Relaxed surfaces of BaPtAs (P213)

Miller indices refer to the conventional cell with roughly a = 6.8 Å. A slab's termination, or an adsorbate's site, needn't be the most stable one. Unless it was free, the lattice is the bulk crystal's, which may come from another functional.

A (110) slab with H added as an adsorbate (8 As, 8 Ba, 1 H and 8 Pt atoms), relaxed in r2SCAN with the first 12 atoms held:
25
Lattice="6.7631 0 0 0 9.5645 0 0 0 25.1289" pbc="T T F"
Ba 4.311 7.025 6.869
Ba 2.415 1.452 7.691
As 4.502 3.984 7.741
Pt 0.598 8.196 8.109
As 5.525 0.14 8.336
Pt 6.101 2.443 8.723
Pt 2.753 4.706 9.281
As 2.323 7.107 9.365
Pt 4.069 8.71 10.027
Ba 6.057 5.842 10.085
As 1.108 3.166 10.209
Ba 0.818 9.533 11.258
Ba 4.19 2.425 11.381
As 4.508 8.778 12.423
Pt 0.654 3.282 12.592
Ba 2.673 6.094 12.563
As 5.632 4.797 13.248
Pt 6.111 7.183 13.34
Pt 2.721 0.004 13.861
As 2.248 2.358 14.191
As 1.11 8.003 14.822
Pt 4.118 3.724 14.883
Ba 5.833 0.969 14.951
Ba 0.788 4.955 15.801
H 4.993 3.968 16.273

A (110) slab with H added as an adsorbate (8 As, 8 Ba, 1 H and 8 Pt atoms), relaxed in r2SCAN with the first 12 atoms held:
25
Lattice="6.7631 0 0 0 9.5645 0 0 0 25.1289" pbc="T T F"
Ba 4.311 7.025 6.869
Ba 2.415 1.452 7.691
As 4.502 3.984 7.741
Pt 0.598 8.196 8.109
As 5.525 0.14 8.336
Pt 6.101 2.443 8.723
Pt 2.753 4.706 9.281
As 2.323 7.107 9.365
Pt 4.069 8.71 10.027
Ba 6.057 5.842 10.085
As 1.108 3.166 10.209
Ba 0.818 9.533 11.258
Ba 4.217 2.394 11.36
As 4.507 8.785 12.436
Pt 0.652 3.247 12.585
Ba 2.638 6.083 12.551
As 5.736 4.868 13.292
Pt 6.14 7.247 13.381
Pt 2.703 9.434 13.901
As 2.122 2.171 14.172
Pt 3.913 3.729 14.343
As 1.098 7.963 14.911
Ba 5.79 1.027 15.189
Ba 0.929 4.718 15.91
H 6.481 2.796 16.873

A (110) slab (8 As, 8 Ba and 8 Pt atoms), relaxed in r2SCAN with the first 12 atoms held:
24
Lattice="6.7631 0 0 0 9.5645 0 0 0 25.1289" pbc="T T F"
Ba 4.311 7.025 6.869
Ba 2.415 1.452 7.691
As 4.502 3.984 7.741
Pt 0.598 8.196 8.109
As 5.525 0.14 8.336
Pt 6.101 2.443 8.723
Pt 2.753 4.706 9.281
As 2.323 7.107 9.365
Pt 4.069 8.71 10.027
Ba 6.057 5.842 10.085
As 1.108 3.166 10.209
Ba 0.818 9.533 11.258
Ba 4.196 2.421 11.374
As 4.483 8.796 12.423
Ba 2.676 6.113 12.542
Pt 0.693 3.243 12.603
As 5.705 4.843 13.265
Pt 6.124 7.245 13.339
Pt 2.711 9.52 13.911
As 2.154 2.263 14.299
Pt 3.991 3.766 14.535
Ba 5.805 0.934 14.931
As 1.114 7.965 14.882
Ba 0.91 4.928 15.766
